Relaxed structures from a DFT study of interstitial N at the coincidence interface of Al3Sc(111) with Ta-terminated WC-type TaN(0001)

They can include metastable forms and reference structures, such as a clean host or a free molecule. Learned potentials proposed many of the starting structures, and made any amorphous part.

A periodic cell (Al54N37Sc18Ta48), relaxed in r2SCAN with the first 36 atoms held:
157
Lattice="8.6688 5.0049 0 -8.6688 5.0049 0 -2.8896 1.6683 25.4146" pbc="T T T"
N -4.333 2.505 21.137
N -1.443 2.498 21.141
N -8.674 5.012 21.141
N -5.771 5.012 21.141
N -2.895 5.012 21.141
N 0.008 5.012 21.141
N 2.885 5.012 21.141
N -7.223 7.51 21.137
N -4.333 7.503 21.141
N -1.443 7.51 21.137
N 1.446 7.503 21.141
N -2.881 10.017 21.141
Ta -5.78 3.341 22.597
Ta -2.886 3.341 22.597
Ta -0.001 3.341 22.597
Ta -10.112 5.842 22.645
Ta -7.223 5.839 22.597
Ta -4.333 5.842 22.645
Ta -1.443 5.839 22.597
Ta 1.446 5.842 22.645
Ta 4.336 5.839 22.597
Ta -5.775 8.346 22.597
Ta -2.89 8.346 22.597
Ta 0.004 8.346 22.597
Al -1.443 2.571 24.921
Al -8.611 4.975 24.921
Al -5.834 4.975 24.921
Al -2.831 4.975 24.921
Al -0.055 4.975 24.921
Al 2.948 4.975 24.921
Al -4.333 7.576 24.921
Al 1.446 7.576 24.921
Al -2.945 9.98 24.921
Sc -4.333 2.505 25.113
Sc -7.223 7.51 25.113
Sc -1.443 7.51 25.113
Sc -7.223 4.172 1.95
Al -2.909 1.68 1.979
Al 0.021 1.68 1.979
Al -4.333 4.146 1.981
Al 1.446 4.147 1.98
Sc -1.443 4.17 1.95
Sc 4.335 4.17 1.95
Al -5.798 6.686 1.978
Al -2.868 6.684 1.979
Al -0.018 6.686 1.978
Al 2.911 6.686 1.979
Al -1.444 9.152 1.981
Al -1.445 2.504 4.344
Sc 1.447 2.502 4.322
Al -8.66 5 4.347
Al -5.783 4.999 4.347
Al -2.879 4.996 4.349
Al -0.004 4.998 4.345
Al 2.898 4.999 4.344
Al 5.773 4.996 4.349
Al -4.331 7.509 4.344
Sc -1.441 7.503 4.325
Al 1.446 7.513 4.342
Sc 4.334 7.503 4.325
Al -2.887 3.329 6.699
Al -0.005 3.329 6.695
Al 2.899 3.33 6.695
Al -7.222 5.839 6.694
Sc -4.326 5.832 6.705
Al -1.437 5.833 6.705
Sc 1.448 5.837 6.697
Al 4.331 5.833 6.705
Sc 7.22 5.832 6.705
Al -2.888 8.334 6.699
Al 0.007 8.341 6.699
Al 2.887 8.34 6.699
Al -0.017 1.644 9.034
Al 1.448 4.169 9.011
Al -5.756 6.65 9.034
Sc -1.444 4.147 9.094
Sc 4.339 4.147 9.095
Sc -7.221 4.191 9.086
Al -4.334 4.174 9.062
Al -2.883 6.648 9.064
Al 5.778 6.647 9.064
Al 0.046 6.654 9.07
Al 2.85 6.654 9.068
Al -1.439 9.179 9.061
Sc 1.447 2.476 11.311
Sc -1.423 7.501 11.34
Sc 4.318 7.501 11.34
Al -1.486 2.494 11.543
Al -0.085 5.002 11.53
Al 2.979 5.001 11.531
Al -4.288 7.499 11.543
Al -5.795 4.983 11.571
Al -2.875 4.981 11.571
Al 5.768 4.981 11.571
Al 1.447 7.589 11.559
Al 0.021 9.988 11.571
N 1.446 4.231 12.467
Ta -10.101 5.84 13.836
Ta -4.343 5.84 13.836
Ta -5.776 3.334 13.919
Ta -2.869 3.336 13.91
Ta 0.022 3.339 13.905
Ta -7.222 5.818 13.908
Ta -1.453 5.853 13.907
Ta 1.446 5.873 13.856
Ta 4.347 5.852 13.907
Ta -5.797 8.344 13.905
Ta -2.906 8.342 13.91
Ta 0.001 8.339 13.919
N -4.328 2.508 15.372
N -1.437 2.502 15.357
N -8.673 5.009 15.363
N -5.772 5.009 15.363
N -2.894 5.011 15.36
N 0.011 5.011 15.356
N 2.882 5.011 15.356
N -7.223 7.505 15.378
N -4.338 7.507 15.357
N -1.448 7.514 15.372
N 1.447 7.519 15.382
N -2.882 10.016 15.36
Ta -5.775 3.342 16.805
Ta -2.887 3.341 16.8
Ta 0.001 3.341 16.8
Ta -10.112 5.843 16.794
Ta -7.222 5.843 16.802
Ta -4.332 5.843 16.794
Ta -1.445 5.844 16.8
Ta 1.447 5.846 16.797
Ta 4.338 5.844 16.8
Ta -5.777 8.346 16.8
Ta -2.889 8.346 16.8
Ta 0 8.347 16.805
N 0.004 5.011 18.25
N 2.89 5.011 18.25
N -4.331 2.507 18.254
N -1.442 2.504 18.251
N -8.67 5.011 18.253
N -5.775 5.011 18.253
N -2.89 5.011 18.251
N -7.222 7.512 18.25
N -4.334 7.509 18.251
N -1.445 7.511 18.254
N 1.447 7.509 18.254
N -2.885 10.016 18.251
Ta -5.777 3.34 19.704
Ta -2.888 3.34 19.702
Ta 0.002 3.34 19.702
Ta -10.112 5.843 19.707
Ta -7.222 5.843 19.703
Ta -4.333 5.843 19.707
Ta -1.443 5.843 19.702
Ta 1.446 5.843 19.708
Ta 4.336 5.843 19.702
Ta -5.778 8.345 19.702
Ta -2.888 8.345 19.702
Ta 0.001 8.345 19.704

A periodic cell (Al54N37Sc18Ta48), relaxed in r2SCAN with the first 36 atoms held:
157
Lattice="8.6688 5.0049 0 -8.6688 5.0049 0 -2.8896 1.6683 25.4146" pbc="T T T"
N -4.333 2.505 21.137
N -1.443 2.498 21.141
N -8.674 5.012 21.141
N -5.771 5.012 21.141
N -2.895 5.012 21.141
N 0.008 5.012 21.141
N 2.885 5.012 21.141
N -7.223 7.51 21.137
N -4.333 7.503 21.141
N -1.443 7.51 21.137
N 1.446 7.503 21.141
N -2.881 10.017 21.141
Ta -5.78 3.341 22.597
Ta -2.886 3.341 22.597
Ta -0.001 3.341 22.597
Ta -10.112 5.842 22.645
Ta -7.223 5.839 22.597
Ta -4.333 5.842 22.645
Ta -1.443 5.839 22.597
Ta 1.446 5.842 22.645
Ta 4.336 5.839 22.597
Ta -5.775 8.346 22.597
Ta -2.89 8.346 22.597
Ta 0.004 8.346 22.597
Al -1.443 2.571 24.921
Al -8.611 4.975 24.921
Al -5.834 4.975 24.921
Al -2.831 4.975 24.921
Al -0.055 4.975 24.921
Al 2.948 4.975 24.921
Al -4.333 7.576 24.921
Al 1.446 7.576 24.921
Al -2.945 9.98 24.921
Sc -4.333 2.505 25.113
Sc -7.223 7.51 25.113
Sc -1.443 7.51 25.113
Sc -7.223 4.174 1.935
Sc -1.443 4.173 1.935
Sc 4.336 4.173 1.935
Al -2.91 1.683 1.966
Al 0.022 1.683 1.963
Al -4.332 4.147 1.967
Al 1.446 4.148 1.964
Al -5.798 6.688 1.963
Al -2.866 6.687 1.966
Al -0.019 6.69 1.966
Al 2.912 6.689 1.967
Al -1.445 9.152 1.967
Sc -4.332 2.505 4.309
Al -1.444 2.511 4.315
Sc 1.447 2.505 4.29
Al -8.662 5.005 4.316
Al -5.782 5.005 4.316
Al -2.876 5.002 4.32
Al -0.003 5.006 4.317
Al 2.898 5.006 4.316
Al 5.769 5.001 4.32
Al -4.332 7.516 4.315
Sc -1.443 7.51 4.309
Al 1.446 7.523 4.318
Al -0.004 3.343 6.648
Al 2.899 3.344 6.648
Al -7.222 5.836 6.647
Sc -4.313 5.832 6.649
Sc 7.207 5.832 6.649
Sc 1.447 5.865 6.649
Al -5.777 3.346 6.682
Al -2.881 3.337 6.682
Al -1.437 5.839 6.681
Al 4.331 5.84 6.681
Al -2.894 8.342 6.681
Al 0.002 8.352 6.682
Al -0.048 1.643 8.916
Al 1.448 4.237 8.918
Al -5.726 6.647 8.917
Al -4.321 4.189 9.035
Al -2.893 6.662 9.033
Al 0.019 6.68 9.035
Al 2.877 6.68 9.032
Al 5.787 6.662 9.033
Al -1.453 9.194 9.035
Sc -7.221 4.196 9.071
Sc -1.424 4.165 9.071
Sc 4.319 4.165 9.071
Sc 1.447 2.507 11.034
Sc -4.332 2.506 11.324
Sc -1.443 7.511 11.324
Al -1.471 2.529 11.547
Al -5.782 4.972 11.547
Al -0.032 5.023 11.548
Al 2.926 5.023 11.549
Al -4.303 7.534 11.547
Al 0.007 9.976 11.547
Al -2.851 4.988 11.56
Al 5.745 4.988 11.56
Al 1.447 7.553 11.559
N -7.223 7.51 12.926
Ta -4.311 5.829 13.834
Ta 1.447 5.868 13.835
Ta -1.466 10.835 13.834
Ta -5.772 3.335 13.907
Ta -2.895 3.338 13.906
Ta -0.012 3.349 13.943
Ta -7.222 5.827 13.943
Ta -1.445 5.851 13.907
Ta 4.339 5.851 13.906
Ta -2.88 8.343 13.906
Ta -0.004 8.34 13.907
Ta -5.763 8.353 13.943
N -4.333 2.506 15.374
N -1.446 2.503 15.371
N -8.671 5.007 15.372
N -5.773 5.007 15.372
N -2.891 5.011 15.362
N 0.002 5.013 15.372
N 2.891 5.013 15.371
N -7.222 7.511 15.436
N -4.329 7.508 15.371
N -1.443 7.511 15.373
N 1.447 7.507 15.362
N -2.884 10.016 15.362
Ta -5.777 3.339 16.803
Ta -2.889 3.341 16.803
Ta -0.002 3.342 16.821
Ta -10.112 5.843 16.794
Ta -7.222 5.838 16.821
Ta -4.333 5.843 16.794
Ta -1.443 5.843 16.803
Ta 1.447 5.843 16.794
Ta 4.337 5.843 16.803
Ta -5.774 8.347 16.82
Ta -2.887 8.345 16.803
Ta 0.002 8.344 16.803
N -4.333 2.506 18.255
N -1.446 2.502 18.259
N -8.672 5.008 18.259
N -5.773 5.008 18.259
N -2.891 5.01 18.254
N 0.004 5.013 18.259
N 2.89 5.013 18.259
N -7.222 7.511 18.266
N -4.33 7.507 18.259
N -1.443 7.511 18.255
N 1.447 7.507 18.254
N -2.885 10.015 18.254
Ta -5.777 3.339 19.703
Ta -2.889 3.34 19.703
Ta 0.001 3.34 19.707
Ta -10.113 5.842 19.708
Ta -7.222 5.841 19.707
Ta -4.332 5.842 19.709
Ta -1.444 5.843 19.703
Ta 1.447 5.843 19.709
Ta 4.337 5.843 19.703
Ta -5.777 8.345 19.707
Ta -2.887 8.345 19.703
Ta 0.002 8.344 19.703

A periodic cell (Al54N37Sc18Ta48), relaxed in r2SCAN with the first 36 atoms held:
157
Lattice="8.6688 5.0049 0 -8.6688 5.0049 0 -2.8896 1.6683 25.4146" pbc="T T T"
N -4.333 2.505 21.137
N -1.443 2.498 21.141
N -8.674 5.012 21.141
N -5.771 5.012 21.141
N -2.895 5.012 21.141
N 0.008 5.012 21.141
N 2.885 5.012 21.141
N -7.223 7.51 21.137
N -4.333 7.503 21.141
N -1.443 7.51 21.137
N 1.446 7.503 21.141
N -2.881 10.017 21.141
Ta -5.78 3.341 22.597
Ta -2.886 3.341 22.597
Ta -0.001 3.341 22.597
Ta -10.112 5.842 22.645
Ta -7.223 5.839 22.597
Ta -4.333 5.842 22.645
Ta -1.443 5.839 22.597
Ta 1.446 5.842 22.645
Ta 4.336 5.839 22.597
Ta -5.775 8.346 22.597
Ta -2.89 8.346 22.597
Ta 0.004 8.346 22.597
Al -1.443 2.571 24.921
Al -8.611 4.975 24.921
Al -5.834 4.975 24.921
Al -2.831 4.975 24.921
Al -0.055 4.975 24.921
Al 2.948 4.975 24.921
Al -4.333 7.576 24.921
Al 1.446 7.576 24.921
Al -2.945 9.98 24.921
Sc -4.333 2.505 25.113
Sc -7.223 7.51 25.113
Sc -1.443 7.51 25.113
Al -2.889 1.693 1.983
Al 0.041 1.691 1.977
Sc -7.205 4.183 1.951
Al -4.315 4.161 1.984
Sc -1.426 4.184 1.957
Al 1.465 4.161 1.983
Sc 4.353 4.184 1.951
Al -5.778 6.699 1.983
Al -2.851 6.7 1.978
Al 0.001 6.699 1.983
Al 2.927 6.697 1.979
Al -1.425 9.166 1.984
Sc -4.299 2.525 4.333
Sc 1.483 2.517 4.327
Al -8.627 5.022 4.348
Al 0.031 5.026 4.347
Al 2.931 5.019 4.349
Al -4.301 7.537 4.349
Sc -1.415 7.535 4.326
Al 1.476 7.539 4.349
Al -1.405 2.526 4.352
Al -5.75 5.02 4.352
Al -2.852 5.03 4.353
Al 5.807 5.026 4.351
Sc -1.402 0.873 6.722
Al -5.732 3.353 6.701
Al -2.839 3.368 6.702
Al 0.068 3.36 6.686
Al 2.943 3.364 6.706
Al -7.167 5.857 6.713
Sc -4.282 5.86 6.723
Al -1.393 5.89 6.685
Sc 1.49 5.867 6.707
Al 4.372 5.873 6.701
Al -2.851 8.384 6.713
Al 0.048 8.377 6.706
Sc -1.316 4.245 9.047
Al 2.91 6.686 9.047
Al -2.814 1.71 9.097
Al 0.051 1.67 9.059
Sc -7.153 4.194 9.103
Al -4.261 4.218 9.097
Al 1.523 4.212 9.054
Sc 4.387 4.222 9.103
Al -5.705 6.699 9.09
Al -2.863 6.719 9.06
Al 0.073 6.724 9.055
Al -1.385 9.23 9.09
N -2.812 3.383 10.318
Sc 1.451 2.506 11.339
Sc -1.44 7.513 11.34
Sc 4.271 7.474 11.381
Al -1.417 2.531 11.558
Al -5.818 4.995 11.584
Al -2.851 5.018 11.559
Al 0.042 5.031 11.576
Al 2.917 4.974 11.59
Al 5.75 4.98 11.584
Al -4.339 7.543 11.559
Al 1.43 7.551 11.59
Al 0.028 9.99 11.56
Ta -4.349 5.836 13.828
Ta 1.449 5.843 13.841
Ta -1.457 10.836 13.828
Ta -5.788 3.343 13.924
Ta -0.019 3.339 13.894
Ta -7.24 5.845 13.907
Ta -1.455 5.825 13.893
Ta 4.333 5.833 13.924
Ta -5.789 8.341 13.912
Ta -2.894 8.328 13.907
Ta -0.008 8.337 13.912
Ta -2.905 3.33 13.952
N -1.45 2.495 15.364
N -5.783 5.011 15.361
N -2.901 5.008 15.363
N -0.001 5.007 15.355
N 2.88 5.004 15.363
N -7.235 7.511 15.369
N -4.341 7.5 15.355
N -1.449 7.499 15.369
N 1.438 7.503 15.363
N 4.322 7.502 15.385
N -2.888 10.007 15.361
N -0.012 10.011 15.355
Ta -2.894 3.336 16.806
Ta -0.005 3.337 16.798
Ta -7.23 5.841 16.798
Ta -4.34 5.84 16.793
Ta -1.449 5.838 16.798
Ta 1.44 5.838 16.794
Ta 4.33 5.837 16.805
Ta -5.785 8.341 16.8
Ta -2.893 8.339 16.798
Ta -0.005 8.341 16.8
Ta 2.884 8.342 16.805
Ta -1.449 10.842 16.793
N -1.447 2.5 18.252
N -8.674 5.007 18.25
N -5.78 5.009 18.251
N -2.895 5.008 18.252
N 0 5.007 18.25
N 2.884 5.006 18.252
N -7.227 7.509 18.251
N -4.337 7.505 18.25
N -1.447 7.507 18.251
N 1.441 7.505 18.252
N 4.331 7.508 18.256
N -2.889 10.01 18.251
Ta -5.78 3.339 19.703
Ta -2.89 3.339 19.703
Ta -0.001 3.338 19.701
Ta -10.114 5.841 19.707
Ta -7.225 5.841 19.701
Ta -4.335 5.841 19.707
Ta -1.445 5.841 19.701
Ta 1.444 5.841 19.707
Ta 4.334 5.84 19.703
Ta -5.78 8.343 19.702
Ta -2.89 8.343 19.702
Ta -0.001 8.344 19.702

A periodic cell (Al54N37Sc18Ta48), relaxed in r2SCAN with the first 36 atoms held:
157
Lattice="8.6688 5.0049 0 -8.6688 5.0049 0 -2.8896 1.6683 25.4146" pbc="T T T"
N -4.333 2.505 21.137
N -1.443 2.498 21.141
N -8.674 5.012 21.141
N -5.771 5.012 21.141
N -2.895 5.012 21.141
N 0.008 5.012 21.141
N 2.885 5.012 21.141
N -7.223 7.51 21.137
N -4.333 7.503 21.141
N -1.443 7.51 21.137
N 1.446 7.503 21.141
N -2.881 10.017 21.141
Ta -5.78 3.341 22.597
Ta -2.886 3.341 22.597
Ta -0.001 3.341 22.597
Ta -10.112 5.842 22.645
Ta -7.223 5.839 22.597
Ta -4.333 5.842 22.645
Ta -1.443 5.839 22.597
Ta 1.446 5.842 22.645
Ta 4.336 5.839 22.597
Ta -5.775 8.346 22.597
Ta -2.89 8.346 22.597
Ta 0.004 8.346 22.597
Al -1.443 2.571 24.921
Al -8.611 4.975 24.921
Al -5.834 4.975 24.921
Al -2.831 4.975 24.921
Al -0.055 4.975 24.921
Al 2.948 4.975 24.921
Al -4.333 7.576 24.921
Al 1.446 7.576 24.921
Al -2.945 9.98 24.921
Sc -4.333 2.505 25.113
Sc -7.223 7.51 25.113
Sc -1.443 7.51 25.113
Sc -7.198 4.174 1.94
Sc -1.419 4.174 1.94
Sc 4.359 4.174 1.941
Al -2.885 1.684 1.973
Al 0.046 1.683 1.966
Al -4.309 4.148 1.971
Al 1.47 4.151 1.971
Al -5.773 6.69 1.972
Al -2.845 6.688 1.97
Al 0.006 6.691 1.974
Al 2.934 6.688 1.972
Al -1.42 9.154 1.97
Sc -4.29 2.506 4.316
Al -1.4 2.514 4.324
Sc 1.489 2.508 4.302
Al -8.616 5.004 4.327
Al -5.735 5.006 4.326
Al -2.839 5.008 4.328
Al 0.044 5.012 4.328
Al 2.937 5.007 4.331
Al 5.817 5.006 4.328
Al -4.291 7.521 4.33
Sc -1.402 7.514 4.31
Al 1.488 7.521 4.334
Al -7.148 5.824 6.649
Sc -1.383 0.838 6.674
Al -5.714 3.341 6.689
Al -2.831 3.341 6.681
Al 2.945 3.338 6.679
Al 0.06 3.352 6.659
Sc -4.266 5.843 6.685
Al 4.392 5.837 6.677
Al -1.381 5.853 6.675
Sc 1.511 5.853 6.693
Al 0.06 8.348 6.686
Al -2.833 8.353 6.681
Al 0.164 1.663 8.918
Al -2.822 1.661 9
Sc -1.376 4.205 9.022
Al 1.519 4.213 9.031
Al -5.668 6.66 9.03
Al -2.822 6.699 9.035
Sc -7.133 4.163 9.059
Al -4.258 4.2 9.056
Sc 4.386 4.173 9.058
Al 0.09 6.683 9.05
Al 2.968 6.679 9.069
Al -1.366 9.231 9.059
Al -1.167 2.357 11.078
Sc 1.591 2.497 11.279
Sc -1.37 7.535 11.328
Sc -4.157 2.521 11.363
Al 5.761 4.924 11.547
Al -8.535 4.968 11.55
Al 0.025 4.996 11.515
Al -2.827 5.11 11.493
Al -4.27 7.554 11.548
Al -5.749 4.957 11.564
Al 2.968 5.028 11.556
Al 1.534 7.523 11.555
N -1.734 2.558 12.752
Ta 1.431 5.827 13.827
Ta -4.345 5.855 13.821
Ta -0.052 3.324 13.875
Ta -7.234 5.845 13.895
Ta 4.308 5.833 13.933
Ta -1.451 5.856 13.906
Ta -5.78 8.346 13.896
Ta -2.884 8.34 13.913
Ta 0.011 8.336 13.904
Ta 2.883 8.339 13.914
Ta -1.476 10.831 13.871
Ta -2.956 3.376 14.02
N -0.005 5 15.348
N -1.465 2.498 15.383
N -5.786 5.014 15.355
N -2.9 5.033 15.397
N 2.875 5.005 15.36
N -7.244 7.515 15.354
N -4.346 7.507 15.357
N -1.448 7.506 15.371
N 1.438 7.5 15.363
N 4.312 7.504 15.417
N -2.894 10.009 15.375
N -0.014 10.013 15.359
Ta -2.901 3.344 16.837
Ta -0.007 3.34 16.797
Ta -7.234 5.845 16.791
Ta -4.346 5.846 16.797
Ta -1.45 5.843 16.803
Ta 1.436 5.839 16.792
Ta 4.325 5.839 16.812
Ta -5.791 8.343 16.794
Ta -2.896 8.342 16.804
Ta -0.008 8.344 16.799
Ta 2.878 8.346 16.809
Ta -1.452 10.843 16.805
N -7.229 7.511 18.25
N -1.446 2.502 18.259
N -8.674 5.008 18.252
N -5.784 5.012 18.252
N -2.897 5.016 18.262
N -0.001 5.009 18.252
N 2.881 5.007 18.253
N -4.341 7.509 18.252
N -1.448 7.51 18.255
N 1.439 7.507 18.252
N 4.324 7.508 18.266
N -2.893 10.012 18.258
Ta -5.783 3.34 19.705
Ta -2.892 3.34 19.71
Ta -0.001 3.34 19.702
Ta -10.115 5.841 19.71
Ta -7.226 5.843 19.701
Ta -4.337 5.843 19.709
Ta -1.446 5.843 19.704
Ta 1.443 5.842 19.707
Ta 4.332 5.841 19.707
Ta -5.782 8.344 19.701
Ta -2.891 8.344 19.703
Ta -0.002 8.345 19.702

A periodic cell (Al54N37Sc18Ta48), relaxed in r2SCAN with the first 36 atoms held:
157
Lattice="8.6688 5.0049 0 -8.6688 5.0049 0 -2.8896 1.6683 25.4146" pbc="T T T"
N -4.333 2.505 21.137
N -1.443 2.498 21.141
N -8.674 5.012 21.141
N -5.771 5.012 21.141
N -2.895 5.012 21.141
N 0.008 5.012 21.141
N 2.885 5.012 21.141
N -7.223 7.51 21.137
N -4.333 7.503 21.141
N -1.443 7.51 21.137
N 1.446 7.503 21.141
N -2.881 10.017 21.141
Ta -5.78 3.341 22.597
Ta -2.886 3.341 22.597
Ta -0.001 3.341 22.597
Ta -10.112 5.842 22.645
Ta -7.223 5.839 22.597
Ta -4.333 5.842 22.645
Ta -1.443 5.839 22.597
Ta 1.446 5.842 22.645
Ta 4.336 5.839 22.597
Ta -5.775 8.346 22.597
Ta -2.89 8.346 22.597
Ta 0.004 8.346 22.597
Al -1.443 2.571 24.921
Al -8.611 4.975 24.921
Al -5.834 4.975 24.921
Al -2.831 4.975 24.921
Al -0.055 4.975 24.921
Al 2.948 4.975 24.921
Al -4.333 7.576 24.921
Al 1.446 7.576 24.921
Al -2.945 9.98 24.921
Sc -4.333 2.505 25.113
Sc -7.223 7.51 25.113
Sc -1.443 7.51 25.113
Al 0.004 1.671 1.983
Al -4.351 4.141 1.979
Al 1.426 4.139 1.979
Sc -1.462 4.163 1.958
Sc 4.317 4.164 1.951
Al -5.816 6.679 1.978
Al -2.887 6.678 1.983
Al -0.037 6.676 1.979
Al 2.893 6.678 1.977
Al 5.745 6.676 1.978
Al -1.461 9.142 1.978
Sc 1.429 9.167 1.951
Sc 1.411 2.49 4.329
Al -5.817 4.987 4.344
Al 2.862 4.985 4.34
Al 5.744 4.985 4.343
Al -4.364 7.5 4.341
Sc -1.474 7.487 4.329
Al 1.411 7.495 4.339
Sc 4.305 7.492 4.318
Al -0.023 9.992 4.342
Al -1.475 2.491 4.35
Al -2.916 4.987 4.351
Al -0.043 4.982 4.355
Al -2.916 3.324 6.714
Al -0.059 3.317 6.744
Al 2.843 3.321 6.703
Al -7.268 5.823 6.703
Sc -4.383 5.834 6.686
Al -1.492 5.802 6.744
Sc 1.398 5.814 6.689
Al 4.29 5.811 6.685
Sc 7.193 5.804 6.686
Al -2.928 8.315 6.704
Al -0.037 8.313 6.702
Al 2.84 8.321 6.685
Al -4.45 4.158 8.955
Al 2.796 6.622 9.023
Al 5.706 6.585 8.954
Al -0.071 1.627 9.096
Sc 4.276 4.144 9.096
Al 1.369 4.162 9.059
Al -5.814 6.646 9.05
Al -2.963 6.636 9.097
Al -0.05 6.616 9.058
Sc 1.39 9.143 9.095
Al -1.488 9.166 9.05
Sc -1.584 4.094 9.29
Sc 1.481 2.503 11.349
Sc -1.429 7.542 11.349
Sc 4.291 7.485 11.254
N -2.639 3.484 11.42
Al -1.258 2.341 11.629
Al -5.817 4.995 11.588
Al 0.006 5.01 11.627
Al 2.905 4.996 11.592
Al 5.75 4.981 11.588
Al -2.939 5.251 11.628
Al 1.443 7.529 11.592
Al -4.353 7.596 11.597
Al 0.065 9.954 11.599
Ta -2.843 3.366 13.798
Ta 1.464 5.852 13.85
Ta 0.02 3.343 13.919
Ta -5.757 3.351 13.902
Ta -7.216 5.849 13.921
Ta -4.355 5.875 13.862
Ta -1.431 5.857 13.919
Ta 4.356 5.855 13.902
Ta -2.879 8.347 13.921
Ta 0.022 8.339 13.925
Ta -5.772 8.365 13.925
Ta -1.427 10.812 13.863
N -4.309 2.52 15.344
N -1.444 2.51 15.344
N -2.885 5.006 15.343
N -8.657 5.01 15.375
N -5.769 5.017 15.367
N 0.018 5.018 15.367
N 2.9 5.02 15.368
N -7.215 7.514 15.385
N -4.326 7.519 15.375
N -1.437 7.515 15.385
N 1.461 7.512 15.367
N -2.876 10.017 15.367
Ta -5.765 3.345 16.795
Ta -2.879 3.345 16.783
Ta 0.006 3.345 16.802
Ta -10.106 5.849 16.795
Ta -7.215 5.847 16.808
Ta -4.324 5.845 16.795
Ta -1.436 5.844 16.802
Ta 1.456 5.848 16.797
Ta 4.347 5.851 16.795
Ta -2.88 8.349 16.807
Ta 0.01 8.348 16.807
Ta -5.771 8.351 16.807
N -4.325 2.51 18.247
N -1.44 2.508 18.249
N -2.885 5.01 18.249
N -8.665 5.013 18.255
N -5.769 5.011 18.253
N 0.009 5.012 18.254
N 2.896 5.015 18.253
N -7.218 7.514 18.256
N -4.328 7.511 18.255
N -1.438 7.513 18.256
N 1.454 7.511 18.253
N -2.881 10.019 18.253
Ta -5.774 3.341 19.701
Ta -2.885 3.341 19.698
Ta 0.004 3.341 19.702
Ta -10.11 5.845 19.707
Ta -7.219 5.844 19.703
Ta -4.33 5.843 19.707
Ta -1.441 5.843 19.702
Ta 1.449 5.844 19.707
Ta 4.339 5.845 19.701
Ta -5.775 8.347 19.704
Ta -2.885 8.347 19.704
Ta 0.005 8.346 19.704
